Relaxed surfaces of Sb2Se3 (R-3m)

Miller indices refer to the conventional cell with roughly a = 4.0 Å, c = 28.6 Å. A slab's termination, or an adsorbate's site, needn't be the most stable one. Unless it was free, the lattice is the bulk crystal's, which may come from another functional.

A (0001) slab (2 Sb and 3 Se atoms), relaxed in RPBE:
5
Lattice="4.0297 0 0 -2.0149 3.4898 0 0 0 21.185" pbc="T T F"
Se 0 0 7.066
Sb 2.015 1.163 8.652
Se 0 2.327 10.593
Sb 0 0 12.533
Se 2.015 1.163 14.119

A (0001) slab with H added as an adsorbate (1 H, 6 Sb and 9 Se atoms, net moment 0.3 μB), relaxed in RPBE with the first 9 atoms held:
16
Lattice="0 6.9797 0 -6.0446 3.4898 0 0 0 21.185" pbc="T T F"
Se 0 0 5.816
Se -2.015 3.49 5.816
Se -4.03 6.98 5.816
Sb -2.015 1.163 7.402
Sb -4.03 4.653 7.402
Sb 0 4.653 7.402
Se -4.03 2.327 9.343
Se 0 2.327 9.343
Se -2.015 5.816 9.343
Sb -0.028 6.959 11.129
Sb -1.986 3.495 11.334
Sb -4.008 7 11.34
Se -1.96 1.183 12.817
Se -6.003 8.174 12.819
Se -3.715 4.837 13.295
H -2.65 5.469 14.143

A (0001) slab (6 Sb and 9 Se atoms), relaxed in RPBE with the first 9 atoms held:
15
Lattice="0 6.9797 0 -6.0446 3.4898 0 0 0 21.185" pbc="T T F"
Se 0 0 5.816
Se -2.015 3.49 5.816
Se -4.03 6.98 5.816
Sb -2.015 1.163 7.402
Sb -4.03 4.653 7.402
Sb 0 4.653 7.402
Se -4.03 2.327 9.343
Se 0 2.327 9.343
Se -2.015 5.816 9.343
Sb -6.044 3.491 11.278
Sb -2.015 3.491 11.287
Sb -4.028 6.98 11.287
Se -2.014 1.166 12.87
Se -4.027 4.655 12.87
Se -6.042 8.143 12.87
